Relaxed structures from a DFT study of the reaction B2H6 → H* + B2H5* (dissociative adsorption) on bare Ir(111)

They can include metastable forms and reference structures, such as a clean host or a free molecule. Learned potentials proposed many of the starting structures, and made any amorphous part.

A slab (B2H6Ir64), relaxed in r2SCAN+rVV10 with the first 32 atoms held:
72
Lattice="10.8437 0 0 -5.4218 9.3909 0 0 0 25" pbc="T T F"
Ir 0 1.565 6
Ir 2.711 1.565 6
Ir 5.422 1.565 6
Ir 8.133 1.565 6
Ir -1.356 3.913 6
Ir 1.356 3.913 6
Ir 4.066 3.913 6
Ir 6.777 3.913 6
Ir -2.711 6.261 6
Ir 0 6.261 6
Ir 2.711 6.261 6
Ir 5.422 6.261 6
Ir -4.066 8.608 6
Ir -1.356 8.608 6
Ir 1.356 8.608 6
Ir 4.066 8.608 6
Ir 1.356 0.783 8.214
Ir 4.066 0.783 8.214
Ir 6.777 0.783 8.214
Ir 9.488 0.783 8.214
Ir 0 3.13 8.214
Ir 2.711 3.13 8.214
Ir 5.422 3.13 8.214
Ir 8.133 3.13 8.214
Ir -1.356 5.478 8.214
Ir 1.356 5.478 8.214
Ir 4.066 5.478 8.214
Ir 6.777 5.478 8.214
Ir -2.711 7.826 8.214
Ir 0 7.826 8.214
Ir 2.711 7.826 8.214
Ir 5.422 7.826 8.214
Ir -0.002 0.015 10.396
Ir 2.703 0.009 10.393
Ir 5.418 0.004 10.387
Ir 8.133 0.013 10.389
Ir 4.055 2.349 10.39
Ir -1.349 2.361 10.401
Ir 1.347 2.358 10.399
Ir 6.784 2.355 10.393
Ir -2.704 4.692 10.399
Ir -0.007 4.681 10.419
Ir 2.701 4.695 10.392
Ir 5.424 4.693 10.394
Ir -4.064 7.046 10.391
Ir -1.357 7.037 10.389
Ir 1.35 7.036 10.388
Ir 4.06 7.042 10.39
Ir 8.125 1.531 12.587
Ir -0.016 1.555 12.58
Ir 2.744 1.586 12.594
Ir 5.41 1.555 12.562
Ir 4.077 3.914 12.56
Ir 6.746 3.93 12.586
Ir -2.714 6.283 12.565
Ir -0.001 6.297 12.557
Ir 2.721 6.271 12.562
Ir 5.421 6.264 12.563
Ir -4.068 8.571 12.593
Ir -1.342 8.607 12.565
Ir 1.358 8.617 12.562
Ir 4.054 8.595 12.565
Ir 1.375 3.933 12.669
Ir -1.325 3.939 12.75
H 1.367 0.759 13.601
H 8.135 3.138 13.618
B 0.992 4.106 14.738
B -0.72 4.155 14.775
H 0.164 5.104 15.063
H 0.116 3.207 15.192
H 1.847 4.158 15.568
H -1.527 4.259 15.649
